Relaxed structures from a DFT study of interstitial H in amorphous In-Ga-Zn oxide (In:Ga:Zn = 2:1:2)

They can include metastable forms and reference structures, such as a clean host or a free molecule. Learned potentials proposed many of the starting structures, and made any amorphous part.

A periodic cell (Ga14HIn28O91Zn28, charge +1), relaxed in r2SCAN:
162
Lattice="12.618 0 0 0 12.618 0 0 0 12.618" pbc="T T T"
In 1.472 9.246 0.041
Zn 5.842 4.234 0.119
O 4.356 10.441 0.067
Ga 6.963 7.019 0.155
In 10.735 7.931 0.626
O 4.353 3.161 0.719
O 11.401 5.885 0.733
O 9.566 9.893 0.69
O 7.66 3.619 0.756
In 9.608 4.719 0.82
O 12.252 0.003 0.915
O 2.932 7.944 0.858
O 5.651 5.983 1.033
Zn 5.279 1.578 1.195
O 12.322 9.308 1.225
O 7.154 11.526 1.34
O 1.398 5.152 1.428
Ga 8.281 0.449 1.471
O 6.942 8.403 1.472
In 10.998 11.201 1.621
O 1.773 2.03 1.666
Ga 8.011 9.954 1.674
Zn 2.801 3.709 1.759
In 4.025 9.486 1.875
Zn 12.357 1.655 2.027
O 2.144 10.556 1.998
O 6.965 1.485 2.245
O 11.256 3.223 2.251
Zn 12.319 4.902 2.336
Zn 2.434 6.61 2.344
H 6.959 7.944 2.34
O 9.69 0.017 2.517
O 4.382 0.456 2.507
In 2.207 0.074 2.56
O 10.224 7.689 2.639
Ga 7.559 3.276 2.666
O 8.835 4.897 2.758
Zn 5.973 11.933 2.923
Zn 5.378 5.577 3.127
O 3.463 4.954 3.156
In 0.733 9.448 3.181
O 3.953 7.799 3.299
O 5.34 10.133 3.318
O 8.517 9.793 3.396
O 0.415 0.543 3.57
Ga 9.703 6.237 3.622
O 1.139 7.439 3.614
O 11.534 10.532 3.586
O 6.217 3.91 3.764
Zn 10.444 3.388 4.014
O 11.318 5.406 4.026
O 8.632 2.535 4.129
O 6.403 6.952 4.105
Zn 8.922 0.58 4.231
Zn 4.458 1.378 4.235
In 10.26 8.998 4.295
Ga 5.4 8.564 4.365
O 7.259 12.079 4.502
O 3.055 12.537 4.665
Ga 2.889 4.389 4.818
Zn 2.899 7.533 4.989
O 1.283 10.295 5.013
Ga 7.84 10.399 4.985
In 12.059 12.09 5.026
O 1.087 4.485 5.139
O 9.201 7.204 5.141
O 3.273 2.655 5.265
In 0.079 6.46 5.256
O 10.163 0.249 5.642
In 7.166 3.223 5.61
O 6.765 9.11 5.611
O 5.716 1.624 5.686
Ga 7.464 6.812 5.651
Zn 2.085 1.079 5.832
O 11.594 8.296 5.812
O 4.133 8.861 5.772
In 3.203 10.773 5.782
O 3.625 5.733 5.866
O 10.772 3.304 5.969
O 9.392 10.052 5.968
O 8.142 5.039 6.13
Zn 6.306 12.474 6.178
O 1.57 7.456 6.413
O 0.286 1.147 6.467
In 0.14 3.431 6.667
In 0.604 9.332 6.847
O 4.946 11.268 6.849
Zn 9.965 1.792 6.912
In 10.019 5.09 7.034
Zn 5.147 5.646 7.025
O 11.991 11.148 6.987
Zn 5.523 9.293 7.139
In 4.42 2.513 7.201
O 12.111 5.519 7.153
O 6.438 7.059 7.162
Zn 9.633 11.581 7.242
O 8.105 2.202 7.35
O 5.961 3.945 7.413
Zn 2.56 6.14 7.529
In 10.193 8.667 7.488
O 7.612 11.981 7.522
O 3.027 0.947 7.64
O 2.228 10.363 7.655
Ga 12.332 0.097 7.954
O 2.912 3.769 8.128
O 10.534 0.446 8.367
O 10.108 6.794 8.357
Zn 4.389 12.28 8.38
Ga 7.462 0.959 8.62
O 0.073 2.794 8.624
O 12.177 8.525 8.62
O 5.565 1.22 8.697
O 9.805 3.946 8.767
In 7.674 3.981 8.802
O 4.285 6.276 8.79
Ga 12.194 6.576 8.753
O 9.403 10.021 8.796
O 6.03 9.212 8.99
In 1.901 1.98 9.13
O 1.435 6.362 9.053
Zn 7.568 10.578 9.057
In 6.161 7.108 9.319
O 0.884 0.012 9.383
In 2.187 10.727 9.64
O 7.721 5.857 9.735
O 8.22 12.476 9.936
In 3.625 4.595 9.962
O 7.462 2.373 10.099
O 4.099 11.461 10.086
Ga 10.016 0.13 10.219
In 11.425 3.369 10.244
O 11.691 5.609 10.294
Zn 11.736 9.43 10.328
Ga 2.157 7.338 10.407
In 9.642 6.202 10.486
O 3.076 8.896 10.483
In 5.357 2.121 10.639
O 3.239 2.518 10.62
O 5.524 4.216 10.787
O 11.195 1.355 10.91
In 5.151 9.668 10.919
O 10.79 11.213 10.939
O 0.724 10.412 11.1
O 10.357 8.245 11.16
Zn 9.222 9.913 11.205
O 7.275 10.286 11.165
O 2.854 5.876 11.412
O 0.634 3.48 11.492
O 9.78 4.015 11.508
O 5.748 7.587 11.454
In 0.038 12.473 11.505
O 0.702 7.577 11.574
Zn 7.172 12.155 11.728
Zn 8.506 2.556 11.753
O 2.069 0.303 11.997
O 5.521 0.617 12.049
Zn 3.81 12.189 11.99
In 0.533 5.487 12.077
Zn 1.969 2.236 12.275
O 8.648 0.75 12.358
O 8.699 6.553 12.541
Zn 4.17 6.748 12.529

A periodic cell (Ga14HIn28O91Zn28, charge +1), relaxed in HSE06:
162
Lattice="12.618 0 0 0 12.618 0 0 0 12.618" pbc="T T T"
In 1.455 9.223 0.015
Zn 5.825 4.235 0.135
Ga 6.942 7.029 0.131
O 4.354 10.428 0.052
In 10.776 7.94 0.626
O 11.378 5.882 0.735
O 9.59 9.904 0.71
O 4.361 3.154 0.758
O 7.652 3.632 0.764
In 9.55 4.779 0.782
O 2.913 7.956 0.852
O 12.219 12.612 0.883
O 5.637 6.001 1.012
Zn 5.288 1.564 1.21
O 12.349 9.304 1.232
O 7.172 11.522 1.338
O 1.393 5.147 1.434
Ga 8.292 0.443 1.47
O 6.986 8.392 1.455
In 11.011 11.205 1.647
O 1.807 1.986 1.677
Ga 8.024 9.953 1.677
Zn 2.799 3.697 1.784
In 4.006 9.49 1.861
Zn 12.392 1.62 2.028
O 2.161 10.577 2.026
O 6.993 1.49 2.242
O 11.319 3.177 2.322
Zn 12.303 4.871 2.331
H 6.968 7.941 2.32
Zn 2.417 6.61 2.351
O 9.687 0 2.521
O 4.406 0.456 2.549
In 2.245 0.062 2.622
O 10.23 7.689 2.621
Ga 7.577 3.276 2.672
O 8.872 4.886 2.743
Zn 5.984 11.91 2.919
Zn 5.367 5.562 3.132
O 3.447 4.949 3.185
In 0.757 9.454 3.182
O 3.93 7.816 3.289
O 5.37 10.097 3.261
O 8.538 9.796 3.389
O 0.427 0.485 3.566
Ga 9.722 6.236 3.61
O 1.131 7.447 3.624
O 11.552 10.514 3.587
O 6.242 3.915 3.77
Zn 10.455 3.381 4.034
O 11.328 5.418 4.035
O 8.634 2.536 4.145
O 6.381 6.951 4.098
Zn 8.907 0.576 4.224
Zn 4.469 1.393 4.266
Ga 5.389 8.562 4.346
In 10.267 8.989 4.279
O 7.253 12.059 4.51
O 3.062 12.541 4.703
Ga 2.884 4.4 4.855
Zn 2.889 7.554 4.985
O 1.31 10.265 5.014
Ga 7.846 10.381 4.971
In 12.042 12.091 5.017
O 9.185 7.216 5.101
O 1.09 4.491 5.196
O 3.289 2.67 5.289
In 0.076 6.46 5.263
O 10.16 0.241 5.628
In 7.179 3.232 5.619
Ga 7.46 6.813 5.628
O 6.757 9.107 5.589
O 5.733 1.634 5.711
O 11.585 8.292 5.802
O 4.133 8.881 5.754
In 3.191 10.775 5.813
Zn 2.096 1.101 5.86
O 3.626 5.75 5.881
O 9.395 10.04 5.948
O 10.767 3.312 5.998
O 8.157 5.048 6.1
Zn 6.308 12.468 6.183
O 1.556 7.468 6.407
O 0.288 1.176 6.474
In 0.117 3.449 6.698
In 0.592 9.331 6.832
Zn 9.959 1.777 6.897
O 4.938 11.27 6.854
Zn 5.157 5.638 7.03
O 12.017 11.159 6.95
In 9.998 5.085 7.056
O 6.448 7.055 7.147
Zn 5.533 9.302 7.122
In 4.441 2.511 7.219
O 12.078 5.535 7.152
Zn 9.624 11.57 7.233
O 8.111 2.209 7.366
O 5.984 3.943 7.418
Zn 2.582 6.213 7.538
In 10.187 8.656 7.459
O 7.607 11.99 7.533
O 3.038 0.955 7.655
O 2.207 10.348 7.665
Ga 12.344 0.094 7.932
O 2.96 3.743 8.156
O 10.55 0.438 8.343
O 10.079 6.808 8.344
Zn 4.39 12.282 8.388
Ga 7.459 0.967 8.625
O 12.158 8.524 8.601
O 5.563 1.221 8.716
O 0.107 2.839 8.651
Ga 12.186 6.58 8.749
O 9.424 10.03 8.746
In 7.665 3.976 8.828
O 9.784 3.978 8.796
O 4.298 6.277 8.789
O 1.425 6.38 9.042
O 6.032 9.209 8.985
In 1.911 1.974 9.133
Zn 7.595 10.577 9.067
In 6.165 7.12 9.297
O 0.882 0.007 9.362
In 2.17 10.714 9.641
O 7.708 5.864 9.719
O 8.235 12.497 9.931
In 3.638 4.595 9.961
O 7.441 2.376 10.111
O 4.079 11.434 10.075
Ga 10.031 0.131 10.182
In 11.429 3.373 10.262
O 11.67 5.62 10.286
Zn 11.682 9.457 10.281
Ga 2.139 7.323 10.415
In 9.631 6.213 10.457
O 3.048 8.885 10.492
In 5.338 2.119 10.647
O 3.227 2.523 10.628
O 5.51 4.197 10.8
O 11.206 1.347 10.877
In 5.143 9.668 10.905
O 10.782 11.214 10.913
O 7.275 10.303 11.147
O 0.71 10.395 11.088
O 10.347 8.255 11.18
Zn 9.221 9.931 11.269
O 2.859 5.87 11.394
O 5.74 7.603 11.432
O 0.604 3.485 11.531
O 9.786 4.002 11.52
In 0.03 12.462 11.491
O 0.697 7.539 11.594
Zn 7.171 12.174 11.721
Zn 8.5 2.556 11.76
O 2.049 0.298 11.938
O 5.501 0.619 12.046
Zn 3.793 12.175 11.974
In 0.514 5.475 12.1
Zn 1.959 2.219 12.278
O 8.64 0.753 12.363
O 8.664 6.549 12.486
Zn 4.156 6.77 12.51

A periodic cell (Ga14HIn28O91Zn28, charge +1), relaxed in r2SCAN:
162
Lattice="12.618 0 0 0 12.618 0 0 0 12.618" pbc="T T T"
O 8.585 6.694 0.012
Zn 5.802 4.282 0.13
In 1.407 9.252 0.104
O 4.649 10.631 0.173
Ga 6.847 7.206 0.335
H 5.518 10.982 0.49
O 4.324 3.174 0.718
In 10.647 7.941 0.659
O 9.437 9.878 0.732
O 7.608 3.644 0.755
In 9.446 4.844 0.784
O 11.318 5.883 0.753
O 2.961 7.958 0.839
O 12.201 12.567 0.952
O 5.598 5.994 1.083
Zn 5.268 1.613 1.209
O 6.498 8.684 1.347
O 12.245 9.311 1.262
O 1.352 5.145 1.442
O 7.013 11.521 1.396
Ga 8.18 0.419 1.488
O 1.777 1.99 1.67
Ga 7.833 9.876 1.701
In 10.897 11.179 1.659
Zn 2.769 3.685 1.781
In 4.181 9.32 1.892
O 2.211 10.47 1.932
Zn 12.387 1.598 2.064
O 6.93 1.516 2.27
O 11.316 3.146 2.347
Zn 12.267 4.854 2.341
Zn 2.421 6.58 2.332
In 2.243 0.008 2.544
O 4.378 0.46 2.498
O 9.594 12.605 2.53
Ga 7.547 3.288 2.683
O 10.18 7.667 2.676
O 8.813 4.878 2.773
Zn 5.896 11.901 3.04
O 3.42 4.915 3.173
Zn 5.336 5.594 3.157
In 0.735 9.462 3.179
O 4.023 7.672 3.3
O 8.477 9.782 3.395
O 5.148 10.158 3.519
O 0.47 0.473 3.58
O 1.161 7.448 3.606
O 11.516 10.524 3.611
Ga 9.679 6.208 3.654
O 6.192 3.898 3.782
O 11.302 5.402 4.046
Zn 10.468 3.327 4.052
Zn 4.441 1.385 4.235
O 8.619 2.541 4.156
Zn 8.89 0.584 4.255
O 6.329 6.808 4.329
In 10.23 8.983 4.299
Ga 5.442 8.475 4.412
O 7.238 12.062 4.536
O 3.097 12.492 4.669
Ga 2.862 4.365 4.842
Zn 2.9 7.491 4.96
O 1.325 10.272 5
Ga 7.822 10.377 4.996
In 12.031 12.097 5.026
O 1.059 4.471 5.136
In 0.079 6.456 5.246
O 9.2 7.125 5.216
O 3.246 2.627 5.281
In 7.126 3.204 5.61
O 6.787 9.07 5.647
O 10.152 0.272 5.656
O 5.691 1.589 5.701
In 3.27 10.692 5.734
Zn 2.088 1.001 5.822
Ga 7.475 6.738 5.773
O 11.584 8.292 5.805
O 4.147 8.756 5.812
O 3.575 5.713 5.898
O 10.812 3.302 5.986
O 9.391 10.055 5.961
Zn 6.272 12.439 6.206
O 8.128 4.973 6.331
O 1.553 7.484 6.388
O 0.3 1.142 6.468
In 0.183 3.427 6.702
In 0.603 9.348 6.832
O 4.954 11.197 6.885
Zn 9.977 1.83 6.959
In 10.087 5.09 7.033
Zn 5.116 5.635 7.024
O 12.005 11.152 6.973
In 4.388 2.477 7.209
O 12.157 5.534 7.18
Zn 5.531 9.198 7.169
Zn 9.618 11.592 7.235
O 8.086 2.179 7.331
O 6.426 7.027 7.258
O 5.91 3.92 7.406
In 10.19 8.665 7.478
O 7.596 11.969 7.543
Zn 2.577 6.305 7.554
O 3.016 0.891 7.651
O 2.257 10.319 7.663
Ga 12.345 0.097 7.945
O 2.866 3.695 8.151
O 10.552 0.441 8.361
O 10.116 6.794 8.366
Zn 4.37 12.235 8.385
Ga 7.433 0.974 8.61
O 0.066 2.754 8.643
O 12.162 8.555 8.627
O 5.538 1.189 8.727
O 9.864 3.851 8.713
In 7.73 3.998 8.693
O 4.234 6.272 8.799
Ga 12.195 6.607 8.772
O 9.416 10.042 8.774
O 6.049 9.152 9.011
Zn 7.568 10.554 9.031
In 1.893 1.931 9.14
O 1.437 6.442 9.083
In 6.131 7.019 9.396
O 0.865 12.595 9.403
In 2.128 10.697 9.643
O 7.746 5.815 9.739
O 8.251 12.55 9.916
In 3.52 4.594 9.954
O 7.434 2.445 10.073
O 4.063 11.418 10.113
Ga 10.041 0.147 10.193
In 11.405 3.378 10.248
O 11.674 5.631 10.304
Zn 11.65 9.472 10.311
In 9.623 6.258 10.502
Ga 2.124 7.364 10.493
In 5.355 2.22 10.618
O 3.21 2.482 10.648
O 3.049 8.935 10.628
O 5.428 4.305 10.804
O 11.191 1.36 10.934
In 5.154 9.641 10.879
O 10.733 11.218 10.972
O 0.675 10.396 11.119
O 7.225 10.385 11.115
O 10.3 8.27 11.179
Zn 9.154 9.944 11.293
O 2.789 5.859 11.435
O 0.601 3.487 11.507
O 9.732 4.08 11.496
O 5.678 7.584 11.457
In 0 12.45 11.548
O 0.664 7.578 11.644
Zn 7.188 12.277 11.605
Zn 8.473 2.596 11.746
Zn 3.803 12.357 11.861
O 5.52 0.681 12.015
O 2.029 0.275 12.051
In 0.466 5.486 12.112
Zn 1.928 2.238 12.292
O 8.588 0.795 12.396
Zn 4.144 6.681 12.523

A periodic cell (Ga14HIn28O91Zn28, charge +1), relaxed in HSE06:
162
Lattice="12.618 0 0 0 12.618 0 0 0 12.618" pbc="T T T"
Zn 5.793 4.282 0.149
In 1.389 9.241 0.095
O 4.649 10.614 0.16
Ga 6.837 7.211 0.313
H 5.514 10.96 0.478
O 11.306 5.883 0.75
In 10.667 7.943 0.657
O 9.456 9.884 0.742
O 4.333 3.166 0.751
O 7.609 3.652 0.768
In 9.416 4.879 0.766
O 2.946 7.978 0.83
O 12.166 12.556 0.918
O 5.587 6.008 1.064
Zn 5.273 1.599 1.227
O 6.518 8.684 1.322
O 12.258 9.302 1.267
O 1.354 5.143 1.442
O 7.021 11.515 1.386
Ga 8.187 0.407 1.484
O 1.805 1.948 1.676
Ga 7.839 9.872 1.693
In 10.906 11.176 1.674
Zn 2.769 3.673 1.8
In 4.15 9.328 1.889
O 2.209 10.484 1.946
Zn 12.412 1.566 2.057
O 6.954 1.515 2.268
Zn 12.259 4.837 2.336
Zn 2.407 6.578 2.347
O 11.369 3.115 2.398
O 4.391 0.462 2.543
O 9.593 12.588 2.526
In 2.273 12.614 2.61
Ga 7.564 3.284 2.691
O 10.184 7.666 2.66
O 8.854 4.863 2.765
Zn 5.91 11.884 3.031
O 3.408 4.906 3.201
Zn 5.33 5.577 3.158
In 0.745 9.459 3.18
O 3.989 7.691 3.294
O 8.492 9.787 3.38
O 5.168 10.138 3.475
O 0.469 0.418 3.571
Ga 9.693 6.21 3.645
O 1.146 7.45 3.616
O 11.526 10.506 3.608
O 6.219 3.9 3.789
Zn 10.47 3.335 4.064
O 11.31 5.412 4.052
Zn 8.878 0.577 4.241
O 8.622 2.538 4.17
Zn 4.449 1.398 4.271
O 6.298 6.813 4.323
In 10.23 8.976 4.284
Ga 5.421 8.479 4.398
O 7.233 12.047 4.543
O 3.093 12.496 4.706
Ga 2.86 4.376 4.877
Zn 2.888 7.507 4.969
O 1.346 10.238 4.999
Ga 7.826 10.361 4.975
In 12.017 12.091 5.015
O 1.064 4.477 5.191
O 9.176 7.155 5.168
O 3.262 2.642 5.31
In 0.071 6.454 5.256
O 10.151 0.257 5.636
In 7.144 3.215 5.621
O 6.773 9.075 5.623
O 5.709 1.603 5.728
Ga 7.468 6.743 5.743
O 11.574 8.289 5.796
O 4.138 8.781 5.801
In 3.247 10.699 5.774
Zn 2.1 1.03 5.858
O 3.581 5.724 5.915
O 9.388 10.042 5.942
O 10.798 3.307 6.013
Zn 6.273 12.435 6.208
O 8.148 4.989 6.272
O 1.537 7.48 6.392
O 0.299 1.164 6.474
In 0.151 3.439 6.722
In 0.591 9.338 6.818
Zn 9.968 1.801 6.93
O 4.94 11.208 6.892
O 12.026 11.155 6.936
Zn 5.128 5.634 7.035
In 10.06 5.08 7.066
In 4.413 2.486 7.23
O 12.12 5.543 7.18
O 6.442 7.029 7.242
Zn 5.538 9.211 7.152
Zn 9.608 11.578 7.224
O 8.096 2.193 7.353
O 5.941 3.924 7.417
In 10.184 8.653 7.454
Zn 2.586 6.324 7.563
O 7.593 11.982 7.551
O 3.026 0.912 7.671
O 2.225 10.316 7.672
Ga 12.356 0.084 7.924
O 2.918 3.691 8.178
O 10.567 0.43 8.337
O 10.091 6.804 8.358
Zn 4.371 12.246 8.396
Ga 7.434 0.98 8.615
O 12.144 8.551 8.608
O 5.542 1.195 8.743
O 0.097 2.807 8.667
In 7.717 3.986 8.741
O 9.429 10.041 8.732
O 9.841 3.888 8.757
O 4.256 6.273 8.803
Ga 12.188 6.608 8.767
O 6.052 9.157 9.002
Zn 7.589 10.555 9.037
In 1.899 1.939 9.144
O 1.428 6.46 9.075
In 6.145 7.041 9.372
O 0.865 12.593 9.379
In 2.12 10.69 9.645
O 7.738 5.825 9.733
O 8.264 12.562 9.912
In 3.552 4.598 9.96
O 7.419 2.436 10.095
O 4.05 11.4 10.107
Ga 10.054 0.144 10.159
In 11.408 3.385 10.267
O 11.66 5.643 10.3
Zn 11.621 9.478 10.279
In 9.62 6.261 10.484
Ga 2.118 7.356 10.492
In 5.34 2.206 10.631
O 3.044 8.927 10.61
O 3.203 2.491 10.652
O 5.432 4.273 10.818
O 11.201 1.353 10.902
In 5.151 9.639 10.862
O 10.733 11.217 10.941
O 0.672 10.383 11.111
O 7.226 10.393 11.102
O 10.294 8.27 11.19
Zn 9.157 9.955 11.328
O 2.802 5.86 11.417
O 5.68 7.597 11.432
O 0.572 3.497 11.542
O 9.738 4.076 11.514
In 12.608 12.439 11.531
Zn 7.189 12.288 11.598
O 0.673 7.556 11.656
Zn 8.472 2.599 11.762
Zn 3.787 12.339 11.854
O 2.009 0.28 11.977
O 5.5 0.675 12.018
In 0.456 5.484 12.125
Zn 1.916 2.227 12.291
O 8.583 0.795 12.4
Zn 4.14 6.713 12.506
O 8.567 6.692 12.601

A periodic cell (Ga14HIn28O91Zn28, charge -1), relaxed in r2SCAN:
162
Lattice="12.618 0 0 0 12.618 0 0 0 12.618" pbc="T T T"
Zn 5.928 4.427 0.035
In 1.634 9.407 0.124
O 8.764 6.855 0.154
Ga 6.838 7.048 0.238
O 4.501 3.232 0.624
In 10.661 7.963 0.698
O 9.493 9.874 0.709
O 7.702 3.595 0.841
In 9.451 4.922 0.82
O 11.389 5.891 0.779
O 2.917 7.918 0.878
O 12.262 12.586 0.969
Zn 5.334 1.633 1.215
O 5.437 6.047 1.211
O 6.525 8.625 1.214
O 12.333 9.336 1.2
O 1.41 5.136 1.419
O 7.119 11.518 1.367
Ga 8.264 0.409 1.506
Ga 7.847 9.824 1.608
In 10.941 11.172 1.61
O 1.861 1.991 1.651
Zn 2.886 3.693 1.685
In 4.328 9.29 1.772
O 2.208 10.516 2.036
Zn 12.439 1.599 2.089
O 6.982 1.47 2.305
Zn 12.309 4.853 2.33
O 11.383 3.141 2.412
Zn 2.446 6.581 2.354
O 9.687 0.012 2.549
O 4.413 0.501 2.512
In 2.278 0.005 2.589
Ga 7.584 3.265 2.721
O 8.829 4.925 2.814
O 10.376 7.676 2.755
Zn 5.943 11.905 2.944
O 3.426 4.876 3.17
Zn 5.349 5.557 3.152
In 0.738 9.438 3.157
O 3.965 7.748 3.309
O 8.475 9.731 3.339
O 5.248 10.143 3.427
O 0.518 0.53 3.646
O 1.139 7.421 3.627
O 11.527 10.539 3.593
Ga 9.713 6.243 3.688
O 6.206 3.864 3.798
Zn 10.493 3.358 4.096
O 11.303 5.368 4.082
Zn 4.485 1.4 4.248
O 8.649 2.547 4.194
Zn 8.907 0.583 4.255
O 6.266 6.807 4.346
In 10.24 9.024 4.332
Ga 5.401 8.489 4.389
O 7.256 12.058 4.513
O 3.117 12.512 4.68
Ga 2.851 4.347 4.828
Ga 7.805 10.35 4.923
Zn 2.88 7.508 4.966
O 1.292 10.276 4.998
In 12.037 12.087 5.025
O 1.058 4.459 5.17
O 9.171 7.213 5.182
O 3.256 2.619 5.28
In 0.056 6.453 5.26
O 6.765 9.071 5.62
O 10.153 0.268 5.671
O 5.715 1.608 5.728
In 7.148 3.234 5.654
In 3.242 10.719 5.737
Zn 2.069 1.022 5.815
Ga 7.459 6.802 5.752
O 4.125 8.796 5.806
O 3.572 5.708 5.867
O 11.573 8.306 5.855
O 9.347 10.076 5.972
O 10.776 3.291 6.056
O 8.138 5.034 6.221
Zn 6.299 12.445 6.184
O 1.544 7.466 6.403
O 0.282 1.127 6.504
In 0.16 3.421 6.729
In 0.609 9.344 6.835
O 4.955 11.227 6.854
Zn 9.936 1.8 6.979
Zn 5.121 5.675 6.993
O 11.949 11.122 6.976
In 10.011 5.079 7.099
In 4.39 2.499 7.222
O 12.106 5.506 7.167
Zn 5.524 9.23 7.158
O 6.413 7.068 7.252
Zn 9.551 11.604 7.257
O 8.076 2.229 7.41
O 5.913 3.959 7.4
Zn 2.545 6.211 7.519
O 3.012 0.905 7.642
In 10.229 8.727 7.554
O 2.212 10.413 7.618
O 7.57 12.019 7.572
Ga 12.274 0.06 7.956
O 2.819 3.699 8.095
O 10.497 0.438 8.405
O 10.142 6.823 8.375
Zn 4.399 12.264 8.366
O 12.234 8.507 8.639
Ga 7.411 0.999 8.674
O 0.043 2.795 8.683
Ga 12.19 6.563 8.742
O 5.519 1.245 8.753
O 9.764 3.96 8.834
O 4.2 6.278 8.757
O 9.352 10.055 8.823
In 7.594 4.019 8.87
O 6.003 9.212 9.007
In 1.862 1.906 9.131
O 1.423 6.324 9.065
Zn 7.506 10.592 9.082
In 6.066 7.085 9.395
O 0.819 12.595 9.381
In 2.156 10.745 9.613
O 7.75 5.943 9.668
In 3.498 4.586 9.902
O 8.185 12.525 9.967
O 4.068 11.483 10.08
O 7.423 2.408 10.174
Ga 9.965 0.194 10.287
In 11.383 3.42 10.292
O 11.687 5.658 10.325
O 3.067 8.903 10.323
Ga 2.165 7.355 10.384
In 9.624 6.264 10.511
O 3.146 2.529 10.64
O 5.444 4.236 10.579
Zn 12.054 9.028 10.551
In 5.285 2.167 10.709
In 5.113 9.671 10.925
O 11.152 1.422 10.955
Zn 9.289 9.944 11.142
O 7.251 10.319 11.143
O 0.744 10.414 11.132
O 10.727 11.324 11.066
O 10.388 8.252 11.162
O 2.769 5.863 11.397
O 5.561 7.605 11.428
O 9.707 4.138 11.538
In 12.574 12.442 11.527
O 0.552 3.527 11.557
O 0.727 7.689 11.562
Zn 7.151 12.17 11.744
Zn 8.491 2.603 11.822
O 1.992 0.317 11.919
H 6.976 5.585 11.978
Zn 3.75 12.228 11.961
O 5.47 0.61 12.071
In 0.509 5.55 12.108
Zn 1.839 2.232 12.266
O 8.608 0.776 12.397
Zn 4.096 6.67 12.544
O 4.054 10.385 12.613

A periodic cell (Ga14HIn28O91Zn28, charge -1), relaxed in HSE06:
162
Lattice="12.618 0 0 0 12.618 0 0 0 12.618" pbc="T T T"
Zn 5.9 4.422 0.072
In 1.591 9.391 0.139
O 8.766 6.865 0.153
Ga 6.83 7.042 0.227
O 4.481 3.221 0.684
In 10.655 7.957 0.696
O 9.502 9.881 0.714
O 7.696 3.61 0.848
In 9.421 4.944 0.796
O 11.374 5.887 0.775
O 2.908 7.934 0.866
O 12.21 12.572 0.94
Zn 5.327 1.615 1.224
O 5.415 6.061 1.204
O 6.539 8.622 1.191
O 12.324 9.321 1.219
O 1.405 5.143 1.421
O 7.129 11.517 1.365
Ga 8.264 0.407 1.504
Ga 7.849 9.822 1.603
In 10.94 11.162 1.638
O 1.865 1.958 1.662
Zn 2.868 3.683 1.724
In 4.336 9.277 1.748
O 2.19 10.525 2.02
Zn 12.452 1.569 2.084
O 6.994 1.476 2.302
Zn 12.297 4.838 2.32
O 11.423 3.116 2.45
Zn 2.437 6.586 2.357
O 4.417 0.492 2.545
O 9.676 12.613 2.55
In 2.294 12.608 2.623
Ga 7.591 3.264 2.723
O 10.366 7.676 2.745
O 8.879 4.898 2.806
Zn 5.947 11.886 2.936
O 3.406 4.877 3.204
Zn 5.332 5.558 3.152
In 0.75 9.441 3.163
O 3.956 7.757 3.297
O 8.486 9.728 3.325
O 5.266 10.117 3.386
O 0.512 0.472 3.631
O 1.137 7.43 3.636
O 11.536 10.52 3.602
Ga 9.728 6.238 3.677
O 6.233 3.881 3.806
Zn 10.486 3.364 4.094
O 11.319 5.384 4.085
Zn 8.887 0.576 4.247
O 8.644 2.543 4.202
Zn 4.481 1.4 4.276
O 6.252 6.811 4.345
In 10.24 9.01 4.324
Ga 5.392 8.49 4.378
O 7.247 12.039 4.519
O 3.107 12.508 4.706
Ga 2.851 4.359 4.869
Ga 7.81 10.334 4.905
Zn 2.876 7.525 4.965
O 1.323 10.237 4.997
In 12.014 12.091 5.014
O 1.065 4.465 5.22
O 9.158 7.206 5.157
O 3.268 2.632 5.305
In 0.062 6.453 5.266
O 6.758 9.073 5.604
O 10.147 0.26 5.655
O 5.726 1.615 5.743
In 7.156 3.239 5.655
Ga 7.454 6.797 5.738
Zn 2.081 1.041 5.842
O 4.124 8.814 5.794
In 3.229 10.722 5.771
O 3.579 5.723 5.889
O 11.564 8.3 5.852
O 9.349 10.063 5.948
O 10.772 3.301 6.062
O 8.146 5.035 6.221
Zn 6.299 12.44 6.188
O 1.535 7.475 6.401
O 0.285 1.152 6.505
In 0.135 3.432 6.745
In 0.599 9.341 6.822
O 11.977 11.133 6.936
O 4.946 11.229 6.862
Zn 9.937 1.79 6.957
Zn 5.131 5.662 7.014
In 10.008 5.082 7.105
Zn 5.534 9.23 7.148
In 4.411 2.498 7.238
O 12.086 5.52 7.164
O 6.423 7.065 7.247
Zn 9.542 11.593 7.245
O 8.085 2.234 7.413
O 5.937 3.951 7.41
Zn 2.569 6.269 7.534
In 10.227 8.716 7.537
O 2.189 10.401 7.63
O 7.564 12.03 7.582
O 3.023 0.915 7.654
Ga 12.298 0.053 7.934
O 2.871 3.682 8.13
O 10.522 0.432 8.371
O 10.128 6.83 8.366
Zn 4.399 12.269 8.376
O 12.218 8.51 8.628
Ga 7.412 1.01 8.674
O 0.08 2.834 8.697
Ga 12.187 6.568 8.737
O 5.522 1.245 8.764
O 9.775 3.97 8.834
O 4.223 6.27 8.769
O 9.36 10.066 8.767
In 7.625 4.016 8.857
O 6.008 9.203 9.005
In 1.873 1.906 9.131
O 1.419 6.351 9.058
Zn 7.521 10.59 9.08
In 6.081 7.088 9.388
O 0.829 12.592 9.364
In 2.153 10.729 9.618
O 7.751 5.933 9.663
In 3.502 4.59 9.919
O 8.212 12.561 9.961
O 4.054 11.464 10.074
Ga 9.998 0.184 10.232
O 7.404 2.432 10.167
In 11.394 3.42 10.301
O 11.679 5.664 10.315
O 3.059 8.895 10.322
Ga 2.141 7.361 10.397
In 9.627 6.265 10.493
Zn 12.028 9.045 10.537
O 3.136 2.525 10.646
In 5.274 2.172 10.704
O 5.406 4.228 10.65
O 11.169 1.411 10.92
In 5.113 9.668 10.914
O 10.746 11.31 11.009
O 7.256 10.345 11.12
O 0.75 10.404 11.137
O 10.372 8.253 11.165
Zn 9.286 9.961 11.181
O 2.754 5.868 11.388
O 5.565 7.614 11.409
O 9.713 4.14 11.536
In 12.572 12.432 11.519
O 0.531 3.536 11.585
O 0.706 7.682 11.571
Zn 7.156 12.197 11.73
Zn 8.477 2.613 11.817
O 1.976 0.311 11.903
Zn 3.74 12.215 11.95
H 6.982 5.598 11.982
O 5.457 0.624 12.059
In 0.495 5.549 12.119
Zn 1.837 2.223 12.271
O 8.596 0.794 12.406
Zn 4.091 6.693 12.518
O 4.104 10.387 12.611
